Relaxed structures from a DFT study of these cases:
- bis(ethylcyclopentadienyl)ruthenium adsorbed on a full inhibitor layer of (dimethylamino)trimethylsilane (bound by SiMe3(NMe2) + H* → SiC3H9* + C2H7N; 2.5 per nm²) on α-cristobalite SiO2(101) with 4.9 single silanols per nm²
- the reaction O-H* + Ru(EtCp)2 → O-Ru(EtCp)* + EtCpH (Ru(EtCp)2 = bis(ethylcyclopentadienyl)ruthenium) at a full inhibitor layer of (dimethylamino)trimethylsilane (bound by SiMe3(NMe2) + H* → SiC3H9* + C2H7N; 2.5 per nm²) on α-cristobalite SiO2(101) with 4.9 single silanols per nm²
- the reaction O-[C3H9Si]* + Ru(EtCp)2 → O-Ru(EtCp)* + [C3H9Si]EtCp (Ru(EtCp)2 = bis(ethylcyclopentadienyl)ruthenium) at a full inhibitor layer of (dimethylamino)trimethylsilane (bound by SiMe3(NMe2) + H* → SiC3H9* + C2H7N; 2.5 per nm²) on α-cristobalite SiO2(101) with 4.9 single silanols per nm²
- bis(ethylcyclopentadienyl)ruthenium adsorbed on a full inhibitor layer of (dimethylamino)trimethylsilane (bound by SiMe3(NMe2) + H* → SiC3H9* + C2H7N; 2.5 per nm²), less one molecule per cell, on α-cristobalite SiO2(101) with 4.9 single silanols per nm²
- the reaction O-H* + Ru(EtCp)2 → O-Ru(EtCp)* + EtCpH (Ru(EtCp)2 = bis(ethylcyclopentadienyl)ruthenium) at a full inhibitor layer of (dimethylamino)trimethylsilane (bound by SiMe3(NMe2) + H* → SiC3H9* + C2H7N; 2.5 per nm²), less one molecule per cell, on α-cristobalite SiO2(101) with 4.9 single silanols per nm²
- the reaction O-[C3H9Si]* + Ru(EtCp)2 → O-Ru(EtCp)* + [C3H9Si]EtCp (Ru(EtCp)2 = bis(ethylcyclopentadienyl)ruthenium) at a full inhibitor layer of (dimethylamino)trimethylsilane (bound by SiMe3(NMe2) + H* → SiC3H9* + C2H7N; 2.5 per nm²), less one molecule per cell, on α-cristobalite SiO2(101) with 4.9 single silanols per nm²

They can include metastable forms and reference structures, such as a clean host or a free molecule. Learned potentials proposed many of the starting structures, and made any amorphous part.

A slab (C9H40O64Si35), relaxed in r2SCAN+rVV10 with the first 40 atoms held:
148
Lattice="12.8567 0 0 -2.0524 12.6918 0 0 0 25" pbc="T T F"
H 7.08 2.814 6
H 3.353 5.987 6
H -0.375 9.16 6
H 8.755 12.333 6
H 1.73 0.184 6.474
H 10.859 3.357 6.474
H 7.132 6.53 6.474
H 3.405 9.703 6.474
O 5.86 1.102 7.332
O 2.133 4.275 7.332
O 11.262 7.448 7.332
O 7.535 10.621 7.332
Si 6.589 2.542 7.355
Si 2.862 5.715 7.355
Si -0.866 8.888 7.355
Si 8.264 12.061 7.355
Si 2.254 0.295 7.843
O 9.267 0.518 7.774
Si 11.383 3.467 7.843
O 5.539 3.691 7.774
Si 7.656 6.64 7.843
O 1.812 6.864 7.774
Si 3.929 9.813 7.843
O 10.941 10.037 7.774
O 0 2.816 7.898
O 9.129 5.989 7.898
O 5.402 9.162 7.898
O 1.675 12.335 7.898
Si 5.232 0.017 8.345
O 2.383 1.84 8.29
Si 1.505 3.19 8.345
O 11.512 5.013 8.29
Si 10.634 6.363 8.345
O 7.785 8.186 8.29
Si 6.907 9.536 8.345
O 4.058 11.358 8.29
O 7.806 2.577 8.414
O 4.078 5.75 8.414
O 0.351 8.923 8.414
O 9.481 12.096 8.414
Si 9.101 1.721 8.843
Si 5.382 4.897 8.848
Si 10.775 11.239 8.848
O 10.411 2.668 8.866
O 6.683 5.85 8.863
Si 1.646 8.066 8.851
O 2.953 9.016 8.866
O -0.773 12.188 8.866
O 5.258 0.624 9.843
O 10.68 7.003 9.822
O 6.966 10.162 9.829
O 1.558 3.757 9.863
O 8.845 1.158 10.332
O 1.42 7.494 10.345
O 10.529 10.672 10.337
O 5.214 4.341 10.353
O 9.314 5.244 11.202
O 5.511 8.492 11.223
Si 4.655 0.363 11.314
O 0.165 2.065 11.329
Si 0.947 3.479 11.331
Si 10.046 6.688 11.265
Si 6.332 9.885 11.282
O 1.8 11.649 11.315
O 8.98 7.835 11.643
O 5.321 11.091 11.635
O 3.656 1.573 11.696
O -0.081 4.681 11.666
Si 9.418 1.307 11.832
O 10.874 0.622 11.902
Si 5.724 4.558 11.873
Si 1.95 7.651 11.866
O -0.301 10.161 11.927
Si 11.076 10.792 11.852
O 3.427 7.015 11.99
O 7.194 3.925 12.092
O 9.57 2.855 12.282
O 5.828 6.114 12.296
Si 4.94 7.468 12.338
O 2.061 9.199 12.316
O -1.674 12.331 12.349
O 5.834 0.359 12.42
Si 12.373 1.011 12.371
Si 8.749 4.245 12.35
O 11.22 6.7 12.377
O 7.492 9.851 12.407
Si 1.201 10.565 12.364
O 2.086 3.475 12.487
O 8.41 0.552 12.839
Si 3.474 2.709 12.838
O 4.678 3.79 12.827
Si -0.325 5.842 12.765
O 0.949 6.832 12.841
Si 8.803 8.977 12.784
O 10.082 9.966 12.817
Si 5.115 12.208 12.785
O 12.361 1.665 13.845
O 8.942 4.959 13.808
O 5.041 8.208 13.767
O 1.283 11.127 13.882
H 1.131 12.062 14.05
H 9.841 4.945 14.167
O -0.669 5.155 14.206
O 8.618 8.287 14.237
H 4.98 10.552 14.241
O 4.962 11.516 14.24
O 3.441 2.028 14.296
H -0.299 4.276 14.342
H 8.621 7.324 14.253
H 6.524 1.944 14.383
H 7.969 12.287 14.59
H 9.518 11.457 14.801
H 4.966 5.393 15.021
H 6.301 3.528 15.117
H 2.451 7.173 15.187
C 8.866 12.233 15.21
Si 11.796 1.173 15.342
C 6.163 2.459 15.275
H 9.792 2.619 15.258
H 6.56 6.052 15.383
Si 4.836 7.829 15.383
H 2.616 8.907 15.463
C 5.501 6.113 15.645
Si 4.402 1.995 15.669
C 3.015 7.928 15.743
H 2.862 12.261 15.693
C 10.632 2.494 15.948
H 6.831 9.133 15.996
H 1.07 0.203 16.076
H 6.803 2.159 16.11
H 11.118 3.465 16.072
H 8.556 11.905 16.206
C 4.378 0.264 16.343
C 0.442 1.027 16.422
H 1.038 1.94 16.376
H 3.361 4.12 16.434
C 5.805 9.071 16.368
H 5.371 10.072 16.352
H 1.316 12.575 16.506
H 5.392 5.797 16.685
H 2.812 7.778 16.806
H 10.216 2.212 16.919
C 3.669 3.185 16.907
H 4.887 0.259 17.312
H 2.802 2.759 17.413
H 5.846 8.753 17.414
H 0.184 0.838 17.467
H 4.408 3.433 17.674

A slab (C9H40O64Si35), relaxed in r2SCAN+rVV10 with the first 40 atoms held:
148
Lattice="12.8567 0 0 -2.0524 12.6918 0 0 0 25" pbc="T T F"
H 7.08 2.814 6
H 3.353 5.987 6
H -0.375 9.16 6
H 8.755 12.333 6
H 1.73 0.184 6.474
H 10.859 3.357 6.474
H 7.132 6.53 6.474
H 3.405 9.703 6.474
O 5.86 1.102 7.332
O 2.133 4.275 7.332
O 11.262 7.448 7.332
O 7.535 10.621 7.332
Si 6.589 2.542 7.355
Si 2.862 5.715 7.355
Si -0.866 8.888 7.355
Si 8.264 12.061 7.355
Si 2.254 0.295 7.843
O 9.267 0.518 7.774
Si 11.383 3.467 7.843
O 5.539 3.691 7.774
Si 7.656 6.64 7.843
O 1.812 6.864 7.774
Si 3.929 9.813 7.843
O 10.941 10.037 7.774
O 0 2.816 7.898
O 9.129 5.989 7.898
O 5.402 9.162 7.898
O 1.675 12.335 7.898
Si 5.232 0.017 8.345
O 2.383 1.84 8.29
Si 1.505 3.19 8.345
O 11.512 5.013 8.29
Si 10.634 6.363 8.345
O 7.785 8.186 8.29
Si 6.907 9.536 8.345
O 4.058 11.358 8.29
O 7.806 2.577 8.414
O 4.078 5.75 8.414
O 0.351 8.923 8.414
O 9.481 12.096 8.414
Si 9.101 1.721 8.842
Si 5.38 4.895 8.844
Si 1.649 8.067 8.845
Si 10.778 11.237 8.85
O 10.409 2.67 8.867
O 6.681 5.851 8.864
O 2.954 9.019 8.866
O -0.774 12.19 8.866
O 5.266 0.642 9.834
O 10.691 6.989 9.828
O 6.939 10.161 9.833
O 1.537 3.781 9.854
O 8.852 1.15 10.327
O 5.199 4.321 10.339
O 1.437 7.486 10.335
O 10.569 10.653 10.341
Si 4.667 0.357 11.302
O 0.174 2.092 11.324
Si 0.951 3.51 11.338
O 9.305 5.284 11.263
Si 10.087 6.701 11.29
O 5.584 8.46 11.292
Si 6.34 9.889 11.304
O 1.84 11.627 11.272
O 3.633 1.527 11.704
O -0.072 4.701 11.718
O 9.052 7.884 11.656
O 5.305 11.065 11.684
Si 9.449 1.294 11.819
Si 5.753 4.488 11.847
Si 2.007 7.642 11.838
O 10.907 0.606 11.863
O 3.478 6.986 11.948
Si -1.727 10.799 11.851
O 7.223 3.842 12.005
O -0.248 10.165 11.965
Si 12.398 1.011 12.345
O 9.604 2.841 12.27
O 5.87 6.038 12.298
O 2.148 9.193 12.276
Si 1.275 10.549 12.341
O -1.62 12.347 12.305
O 5.847 0.365 12.405
O 2.131 3.503 12.447
Si 8.758 4.213 12.351
O 11.258 6.701 12.398
Si 4.989 7.395 12.352
O 7.537 9.904 12.392
O 8.449 0.532 12.828
Si 3.475 2.687 12.824
O 4.728 3.709 12.814
Si -0.268 5.876 12.82
O 1.004 6.871 12.836
Si 8.843 9.031 12.776
O 10.138 9.994 12.845
Si 5.129 12.229 12.799
O 12.372 1.621 13.829
O 5.074 8.052 13.824
O 8.975 4.791 13.858
O 1.459 11.106 13.858
H 8.813 5.726 14.027
H 1.126 11.982 14.077
O 8.615 8.308 14.218
O 3.393 2.023 14.289
O -0.392 5.306 14.328
O 5.014 11.622 14.295
H 4.304 10.99 14.449
H 11.728 4.716 14.515
H 7.741 8.42 14.603
H 8.53 11.907 14.64
H 3.737 5.413 14.711
H 2.413 6.562 14.878
H 6.395 2.637 14.96
H 9.643 0.602 15.18
C 3.37 6.255 15.303
H -1.384 11.735 15.292
C 10.54 0.016 15.384
Si 12.088 1.047 15.364
H 5.558 4.127 15.393
Si 4.59 7.654 15.367
H 2.999 9.55 15.512
H 1.618 0.513 15.552
C 5.71 3.087 15.684
H 3.226 12.632 15.71
Si 4.121 2.12 15.787
H 6.697 6.397 15.763
C -1.355 12.688 15.828
C 3.809 9.157 16.136
H 10.991 3.1 16.154
H -0.108 3.23 16.332
H 3.18 5.893 16.316
C 6.124 7.154 16.306
H 4.536 9.952 16.319
C 4.524 0.395 16.354
C 11.898 2.554 16.436
H 8.363 12.237 16.363
H 1.603 12.426 16.391
H 2.395 3.759 16.467
H 6.783 8.003 16.51
H 6.206 3.079 16.659
C 2.899 2.918 16.946
H -1.315 12.467 16.897
H 3.364 8.898 17.1
H 2.132 2.209 17.264
H 5.86 6.724 17.275
H 4.942 0.438 17.364
H 11.801 2.29 17.491
H 3.398 3.29 17.845

A slab (C9H40O64Si35), relaxed in r2SCAN+rVV10 with the first 40 atoms held:
148
Lattice="12.8567 0 0 -2.0524 12.6918 0 0 0 25" pbc="T T F"
H 7.08 2.814 6
H 3.353 5.987 6
H -0.375 9.16 6
H 8.755 12.333 6
H 1.73 0.184 6.474
H 10.859 3.357 6.474
H 7.132 6.53 6.474
H 3.405 9.703 6.474
O 5.86 1.102 7.332
O 2.133 4.275 7.332
O 11.262 7.448 7.332
O 7.535 10.621 7.332
Si 6.589 2.542 7.355
Si 2.862 5.715 7.355
Si -0.866 8.888 7.355
Si 8.264 12.061 7.355
Si 2.254 0.295 7.843
O 9.267 0.518 7.774
Si 11.383 3.467 7.843
O 5.539 3.691 7.774
Si 7.656 6.64 7.843
O 1.812 6.864 7.774
Si 3.929 9.813 7.843
O 10.941 10.037 7.774
O 0 2.816 7.898
O 9.129 5.989 7.898
O 5.402 9.162 7.898
O 1.675 12.335 7.898
Si 5.232 0.017 8.345
O 2.383 1.84 8.29
Si 1.505 3.19 8.345
O 11.512 5.013 8.29
Si 10.634 6.363 8.345
O 7.785 8.186 8.29
Si 6.907 9.536 8.345
O 4.058 11.358 8.29
O 7.806 2.577 8.414
O 4.078 5.75 8.414
O 0.351 8.923 8.414
O 9.481 12.096 8.414
Si 9.101 1.721 8.844
Si 5.38 4.895 8.845
Si 1.647 8.066 8.846
Si 10.778 11.237 8.848
O 10.409 2.669 8.866
O 6.682 5.85 8.863
O 2.954 9.017 8.866
O -0.774 12.191 8.866
O 5.268 0.639 9.835
O 10.693 6.992 9.827
O 6.944 10.153 9.838
O 1.538 3.78 9.854
O 8.852 1.153 10.331
O 5.197 4.326 10.342
O 1.421 7.487 10.333
O 10.571 10.648 10.337
Si 4.674 0.344 11.303
O 0.173 2.091 11.324
Si 0.955 3.506 11.339
O 9.326 5.262 11.251
Si 10.096 6.685 11.287
O 5.597 8.446 11.295
Si 6.355 9.873 11.312
O 1.85 11.613 11.267
O 3.636 1.509 11.711
O -0.067 4.696 11.722
O 9.044 7.853 11.66
O 5.321 11.051 11.694
Si 9.45 1.292 11.823
Si 2.007 7.632 11.831
Si -1.721 10.798 11.844
O 10.908 0.603 11.862
Si 5.753 4.487 11.85
O 3.478 6.973 11.904
O 7.227 3.847 11.997
O -0.244 10.161 11.959
Si 12.401 1.007 12.341
O 9.604 2.835 12.286
Si 8.762 4.21 12.349
O 5.861 6.032 12.318
Si 4.976 7.39 12.35
O 2.147 9.181 12.279
Si 1.28 10.54 12.339
O -1.613 12.346 12.295
O 5.855 0.349 12.406
O 2.137 3.493 12.445
O 11.269 6.7 12.392
O 7.555 9.886 12.399
O 8.453 0.526 12.833
Si 3.479 2.675 12.826
O 4.735 3.692 12.812
Si -0.262 5.871 12.822
O 1.016 6.857 12.839
Si 8.862 9.009 12.768
O 10.139 9.998 12.837
Si 5.138 12.216 12.805
O 12.378 1.604 13.832
O 8.975 4.808 13.849
O 4.999 8.061 13.812
O 1.457 11.103 13.854
H 8.755 5.733 14.015
H 1.164 11.997 14.058
O 8.673 8.21 14.175
O 3.396 2.016 14.292
O -0.404 5.304 14.33
O 5.026 11.613 14.303
H 4.362 10.931 14.445
H 11.674 4.773 14.52
H 8.621 11.826 14.582
H 3.69 5.43 14.656
H 6.376 2.72 14.976
H 2.37 6.554 14.958
H 8.461 8.707 14.966
H 9.675 0.464 15.154
C 3.354 6.239 15.311
H -1.299 11.733 15.251
C 8.543 12.603 15.349
Si 12.107 0.998 15.355
H 5.491 4.178 15.421
Si 4.563 7.65 15.362
H 2.959 9.536 15.537
H 1.65 0.531 15.559
C 5.676 3.141 15.702
H 6.687 6.421 15.731
H 3.262 12.663 15.705
Si 4.115 2.129 15.794
C -1.309 12.672 15.811
C 3.778 9.143 16.148
H 10.944 2.999 16.178
H 3.23 5.823 16.314
C 6.112 7.169 16.281
H 4.5 9.944 16.328
H 8.433 12.107 16.318
C 4.555 0.411 16.354
H -0.161 3.183 16.352
H 6.754 8.038 16.444
H 1.646 12.427 16.391
C 11.867 2.479 16.451
H 2.344 3.724 16.461
H 6.169 3.14 16.679
C 2.869 2.9 16.947
H -1.276 12.427 16.875
H 3.349 8.876 17.118
H 2.119 2.175 17.271
H 5.874 6.751 17.262
H 4.975 0.457 17.363
H 11.785 2.198 17.503
H 3.357 3.293 17.842

A slab (C23H58O64RuSi35), relaxed in r2SCAN+rVV10 with the first 40 atoms held:
181
Lattice="12.8567 0 0 -2.0524 12.6918 0 0 0 27.5" pbc="T T F"
H 7.08 2.814 6
H 3.353 5.987 6
H -0.375 9.16 6
H 8.755 12.333 6
H 1.73 0.184 6.474
H 10.859 3.357 6.474
H 7.132 6.53 6.474
H 3.405 9.703 6.474
O 5.86 1.102 7.332
O 2.133 4.275 7.332
O 11.262 7.448 7.332
O 7.535 10.621 7.332
Si 6.589 2.542 7.355
Si 2.862 5.715 7.355
Si -0.866 8.888 7.355
Si 8.264 12.061 7.355
Si 2.254 0.295 7.843
O 9.267 0.518 7.773
Si 11.383 3.467 7.843
O 5.539 3.691 7.773
Si 7.656 6.64 7.843
O 1.812 6.864 7.773
Si 3.929 9.813 7.843
O 10.941 10.037 7.773
O 0 2.816 7.898
O 9.129 5.989 7.898
O 5.402 9.162 7.898
O 1.675 12.335 7.898
Si 5.232 0.017 8.345
O 2.383 1.84 8.29
Si 1.505 3.19 8.345
O 11.512 5.013 8.29
Si 10.634 6.363 8.345
O 7.785 8.186 8.29
Si 6.907 9.536 8.345
O 4.058 11.358 8.29
O 7.806 2.577 8.414
O 4.078 5.75 8.414
O 0.351 8.923 8.414
O 9.481 12.096 8.414
Si 5.377 4.896 8.842
Si 1.647 8.068 8.837
Si 9.103 1.723 8.852
O 10.413 2.669 8.864
O 6.681 5.846 8.864
O 2.954 9.017 8.867
Si 10.775 11.239 8.852
O -0.771 12.185 8.865
O 5.244 0.617 9.849
O 1.631 3.764 9.847
O 10.661 6.979 9.839
O 6.97 10.121 9.849
O 5.155 4.327 10.332
O 1.393 7.482 10.312
O 8.881 1.193 10.362
O 10.529 10.695 10.35
O 0.192 2.035 11.213
O 9.251 5.268 11.242
Si 4.659 0.324 11.323
Si 0.973 3.451 11.28
Si 10.046 6.681 11.301
O 5.542 8.453 11.295
Si 6.371 9.844 11.322
O 1.823 11.599 11.314
O -0.075 4.648 11.549
O 5.347 11.055 11.647
O 3.632 1.496 11.748
O 9.041 7.859 11.727
Si 5.697 4.495 11.842
Si 1.956 7.612 11.813
Si 9.419 1.349 11.88
O 3.428 6.958 11.885
O -0.31 10.16 11.934
Si 11.067 10.811 11.87
O 10.89 0.693 11.987
O 7.157 3.83 11.978
Si 12.42 1.059 12.342
O 5.82 6.04 12.309
Si 4.923 7.388 12.336
O 2.069 9.151 12.299
Si 1.207 10.516 12.35
O 5.849 0.323 12.416
O 9.526 2.888 12.374
Si 8.667 4.261 12.371
O 11.237 6.601 12.398
O -1.663 12.357 12.366
O 2.069 3.427 12.476
O 7.509 9.817 12.46
Si -0.28 5.753 12.707
O 4.662 3.731 12.81
O 0.944 6.809 12.778
Si 5.139 12.183 12.782
O 8.42 0.537 12.853
Si 3.451 2.666 12.854
Si 8.831 8.965 12.917
O 10.086 10.016 12.859
O 12.523 1.843 13.757
O 8.767 4.939 13.844
O 4.892 8.039 13.814
H 8.603 5.889 13.943
O 1.307 11.038 13.886
H -0.311 4.027 14.071
O -0.378 4.988 14.129
H 1.032 11.937 14.086
H 4.783 10.559 14.245
O 4.997 11.498 14.245
O 3.418 2.043 14.345
H -0.827 8.149 14.302
O 8.692 8.274 14.338
H 6.555 2.125 14.359
H 3.492 5.288 14.658
H 2.199 6.488 14.661
H 10.089 0.446 14.987
H 6.152 3.659 15.123
H 10.646 6.015 15.228
C 3.106 6.17 15.175
H 9.022 11.134 15.171
H -1.663 11.845 15.241
C 6.143 2.577 15.264
Si 4.377 7.519 15.313
C -1.149 7.979 15.318
H 1.622 0.419 15.37
Si 12.326 1.492 15.377
H 2.997 12.21 15.439
H 9.969 2.118 15.517
H 2.752 9.343 15.461
H 6.231 5.973 15.579
C 0.645 0.092 15.738
C 10.515 1.182 15.671
Si 4.445 1.926 15.665
H 6.765 9.59 15.651
C 10.994 6.849 15.813
Ru 9.855 8.688 16.002
C 8.694 10.551 16.021
H 6.822 2.343 16.09
H 0.98 3.348 16.053
C 3.575 9.004 16.101
H 6.658 11.261 16.136
C 4.567 0.145 16.188
H 2.81 5.866 16.183
C 5.87 6.815 16.179
H 12.155 3.798 16.322
H 6.7 7.518 16.27
H 4.248 9.849 16.25
C 7.225 10.336 16.309
C 0.007 2.97 16.374
C -0.949 8.899 16.411
H -0.412 9.835 16.351
H 1.547 12.398 16.442
H 10.323 0.838 16.691
H 8.37 5.629 16.702
H 3.549 3.939 16.825
H 9.688 4.466 16.777
H -1.31 12.599 16.809
H 5.187 0.103 17.09
C 3.708 2.891 17.078
H 3.148 8.751 17.075
H 5.628 6.427 17.173
C 10.699 7.078 17.192
C 9.404 10.434 17.231
H 2.754 2.47 17.4
H 0.095 2.673 17.423
C 9.078 5.144 17.376
H 10.341 10.923 17.461
C 11.304 8.32 17.569
C 7.203 9.958 17.77
H 4.391 2.853 17.931
H 5.491 8.741 18.038
H 8.51 4.544 18.088
C 9.935 6.172 18.101
C 8.455 10.026 18.269
H 5.233 10.423 18.374
C 5.959 9.611 18.511
H 11.255 8.759 18.554
H 10.659 5.663 18.75
H 9.317 6.786 18.764
H 8.738 9.817 19.293
C 6.158 9.337 19.994
H 6.829 8.491 20.152
H 5.207 9.103 20.475
H 6.587 10.203 20.503

A slab (C16H48O64RuSi35), relaxed in r2SCAN+rVV10 with the first 40 atoms held:
164
Lattice="12.8567 0 0 -2.0524 12.6918 0 0 0 27.5" pbc="T T F"
H 7.08 2.814 6
H 3.353 5.987 6
H -0.375 9.16 6
H 8.755 12.333 6
H 1.73 0.184 6.474
H 10.859 3.357 6.474
H 7.132 6.53 6.474
H 3.405 9.703 6.474
O 5.86 1.102 7.332
O 2.133 4.275 7.332
O 11.262 7.448 7.332
O 7.535 10.621 7.332
Si 6.589 2.542 7.355
Si 2.862 5.715 7.355
Si -0.866 8.888 7.355
Si 8.264 12.061 7.355
Si 2.254 0.295 7.843
O 9.267 0.518 7.773
Si 11.383 3.467 7.843
O 5.539 3.691 7.773
Si 7.656 6.64 7.843
O 1.812 6.864 7.773
Si 3.929 9.813 7.843
O 10.941 10.037 7.773
O 0 2.816 7.898
O 9.129 5.989 7.898
O 5.402 9.162 7.898
O 1.675 12.335 7.898
Si 5.232 0.017 8.345
O 2.383 1.84 8.29
Si 1.505 3.19 8.345
O 11.512 5.013 8.29
Si 10.634 6.363 8.345
O 7.785 8.186 8.29
Si 6.907 9.536 8.345
O 4.058 11.358 8.29
O 7.806 2.577 8.414
O 4.078 5.75 8.414
O 0.351 8.923 8.414
O 9.481 12.096 8.414
Si 9.102 1.72 8.842
Si 5.381 4.896 8.846
Si 1.648 8.066 8.848
O 10.409 2.67 8.865
O 6.682 5.849 8.864
O 2.954 9.017 8.867
Si 10.775 11.236 8.851
O -0.774 12.189 8.865
O 5.26 0.632 9.841
O 10.675 6.972 9.838
O 6.937 10.192 9.812
O 1.57 3.781 9.851
O 8.86 1.142 10.325
O 5.201 4.333 10.346
O 1.429 7.493 10.342
O 10.553 10.66 10.342
Si 4.667 0.371 11.316
O 0.146 2.112 11.293
Si 0.949 3.513 11.314
Si 10.063 6.754 11.313
O 5.592 8.5 11.276
Si 6.356 9.93 11.289
O 1.825 11.651 11.314
O 9.291 5.331 11.351
O 9.065 7.965 11.646
O 3.645 1.562 11.702
O -0.067 4.722 11.655
O 5.3 11.1 11.651
Si 9.439 1.321 11.821
Si 1.996 7.655 11.847
O 10.896 0.631 11.904
Si 5.735 4.524 11.86
O 3.477 7.025 11.946
O -0.27 10.17 11.948
Si -1.747 10.815 11.852
O 7.192 3.857 12.046
O 9.595 2.875 12.233
Si 12.401 1.029 12.331
O 5.856 6.076 12.298
Si 4.992 7.443 12.336
O 2.111 9.202 12.298
O 7.558 9.992 12.349
O -1.611 12.375 12.277
O 5.842 0.384 12.426
Si 8.725 4.232 12.395
O 11.265 6.746 12.407
Si 1.241 10.561 12.362
O 2.086 3.49 12.471
O 8.425 0.579 12.832
Si 3.463 2.711 12.828
O 4.682 3.77 12.821
Si -0.283 5.871 12.77
O 1.002 6.854 12.845
Si 8.819 9.077 12.816
Si 5.132 12.239 12.788
O 10.125 10.056 12.877
O 12.428 1.654 13.821
O 5.054 8.129 13.8
O 8.782 4.777 13.927
O 1.368 11.097 13.889
H 1.141 12.012 14.083
O -0.558 5.184 14.223
H 9.56 5.269 14.213
O 8.469 8.383 14.194
O 3.398 2.047 14.296
H -0.319 4.254 14.298
H 4.729 10.664 14.297
O 5.024 11.58 14.264
H 8.684 11.797 14.632
H 6.448 2.597 14.82
H 3.918 5.419 14.778
H 9.737 0.488 15.076
H 2.644 6.602 15.075
H -1.231 11.751 15.171
Si 12.163 1.003 15.333
H 7.089 6.499 15.266
H -1.006 7.918 15.304
C 8.59 12.629 15.337
H 5.686 4.081 15.385
C 3.623 6.257 15.417
Si 4.874 7.632 15.366
H 1.705 0.54 15.553
C 5.816 3.021 15.605
H 3.209 12.537 15.565
Si 4.213 2.086 15.753
C -1.255 12.668 15.768
Ru 9.082 7.751 15.943
H 3.362 9.509 15.932
C 6.531 7.044 16.039
H 11.094 3.062 16.128
C 11.16 7.813 16.129
C 4.598 0.344 16.275
H 10.916 5.594 16.307
H 8.439 12.196 16.331
C 11.963 2.48 16.449
H -0.017 3.133 16.423
H 3.51 5.88 16.436
H 7.06 7.957 16.395
C 4.285 9.095 16.35
H 5.03 9.893 16.391
H 1.657 12.416 16.411
H 6.365 2.938 16.548
H 2.615 3.793 16.586
C 10.666 6.576 16.68
H 10.696 9.933 16.699
H -1.237 12.385 16.824
H 6.406 6.391 16.905
C 10.559 8.877 16.876
C 3.062 2.882 16.989
H 8.296 4.678 16.985
H 5.12 0.377 17.236
H 2.249 2.205 17.262
H 4.069 8.796 17.38
H 11.801 2.185 17.489
H 9.733 4.011 17.758
C 9.79 6.863 17.777
H 3.593 3.146 17.907
C 8.798 4.542 17.945
C 9.717 8.285 17.885
H 8.177 3.898 18.57
C 9.054 5.879 18.63
H 9.1 8.827 18.588
H 8.107 6.332 18.941
H 9.624 5.712 19.553

A slab (C9H40O64Si35), relaxed in r2SCAN+rVV10 with the first 40 atoms held:
148
Lattice="12.8567 0 0 -2.0524 12.6918 0 0 0 25" pbc="T T F"
H 7.08 2.814 6
H 3.353 5.987 6
H -0.375 9.16 6
H 8.755 12.333 6
H 1.73 0.184 6.474
H 10.859 3.357 6.474
H 7.132 6.53 6.474
H 3.405 9.703 6.474
O 5.86 1.102 7.332
O 2.133 4.275 7.332
O 11.262 7.448 7.332
O 7.535 10.621 7.332
Si 6.589 2.542 7.355
Si 2.862 5.715 7.355
Si -0.866 8.888 7.355
Si 8.264 12.061 7.355
Si 2.254 0.295 7.843
O 9.267 0.518 7.774
Si 11.383 3.467 7.843
O 5.539 3.691 7.774
Si 7.656 6.64 7.843
O 1.812 6.864 7.774
Si 3.929 9.813 7.843
O 10.941 10.037 7.774
O 0 2.816 7.898
O 9.129 5.989 7.898
O 5.402 9.162 7.898
O 1.675 12.335 7.898
Si 5.232 0.017 8.345
O 2.383 1.84 8.29
Si 1.505 3.19 8.345
O 11.512 5.013 8.29
Si 10.634 6.363 8.345
O 7.785 8.186 8.29
Si 6.907 9.536 8.345
O 4.058 11.358 8.29
O 7.806 2.577 8.414
O 4.078 5.75 8.414
O 0.351 8.923 8.414
O 9.481 12.096 8.414
Si 9.101 1.72 8.846
Si 5.382 4.897 8.844
Si 1.647 8.065 8.845
Si 10.778 11.237 8.85
O 10.409 2.669 8.866
O 6.682 5.853 8.863
O 2.953 9.017 8.866
O -0.774 12.191 8.865
O 5.233 0.636 9.841
O 10.664 7.002 9.825
O 6.964 10.156 9.833
O 1.563 3.784 9.852
O 8.853 1.15 10.334
O 5.219 4.329 10.344
O 1.416 7.468 10.325
O 10.57 10.652 10.337
O 9.283 5.275 11.232
Si 4.628 0.387 11.317
O 0.128 2.112 11.264
Si 0.929 3.515 11.313
Si 10.03 6.713 11.274
O 5.497 8.508 11.251
Si 6.322 9.897 11.285
O 1.804 11.657 11.324
O 5.312 11.109 11.619
O 3.637 1.593 11.723
O -0.088 4.725 11.653
O 8.986 7.884 11.65
Si 9.419 1.306 11.839
Si 1.962 7.645 11.834
O 10.879 0.634 11.93
Si 5.722 4.555 11.863
Si 11.091 10.826 11.86
O 3.431 6.99 11.967
O -0.297 10.179 12.019
O 7.183 3.91 12.105
O 2.102 9.203 12.234
Si 12.392 1.049 12.331
O 9.56 2.859 12.269
O 5.847 6.114 12.27
Si 4.937 7.45 12.337
O -1.647 12.381 12.276
O 5.824 0.395 12.409
Si 8.737 4.246 12.364
O 11.206 6.726 12.383
O 7.472 9.876 12.421
Si 1.229 10.56 12.373
O 2.056 3.497 12.481
O 8.411 0.534 12.84
O 4.653 3.824 12.815
Si -0.33 5.879 12.761
O 0.945 6.871 12.826
Si 8.806 9.027 12.79
O 10.057 10.048 12.826
Si 5.091 12.226 12.763
Si 3.447 2.745 12.85
O 12.449 1.719 13.79
O 8.929 4.929 13.834
O 5.022 8.129 13.799
O 1.283 11.123 13.891
H 9.837 4.968 14.164
O -0.676 5.219 14.21
O 4.8 11.526 14.201
H 6.511 2.03 14.3
O 3.413 2.144 14.341
H 8.522 7.398 14.278
O 8.651 8.352 14.254
H 5.151 10.639 14.335
H 2.135 11.39 14.251
H -0.15 4.461 14.482
H 3.1 5.851 14.77
H 9.961 0.291 15.092
H 6.305 3.58 15.105
H 6.413 5.806 15.087
H 2.302 7.391 15.08
C 6.177 2.504 15.224
H 10.566 11.52 15.151
H -0.767 12.394 15.263
Si 12.228 1.26 15.374
H 9.871 2.016 15.44
C 3.111 6.736 15.414
Si 4.748 7.618 15.365
C 10.402 1.093 15.689
Si 4.426 2.044 15.663
C -1.786 12.348 15.656
H 3.065 12.363 15.786
C 6.154 6.513 15.879
H 6.847 2.175 16.024
H 1.071 2.936 15.982
H 7.045 7.103 16.103
H 3.866 9.8 16.176
C 4.396 0.3 16.316
H 1.355 12.534 16.259
C 0.096 2.648 16.385
H -0.552 3.529 16.401
H 2.875 6.416 16.432
C 4.694 9.137 16.437
H 5.625 9.708 16.387
H 3.646 4.214 16.563
H 10.206 0.868 16.741
H -1.733 12.101 16.72
H 5.902 5.935 16.771
C 3.802 3.214 16.972
H 4.704 0.304 17.366
H 0.247 2.347 17.424
H 2.866 2.883 17.424
H 4.558 8.842 17.481
H 4.546 3.295 17.77
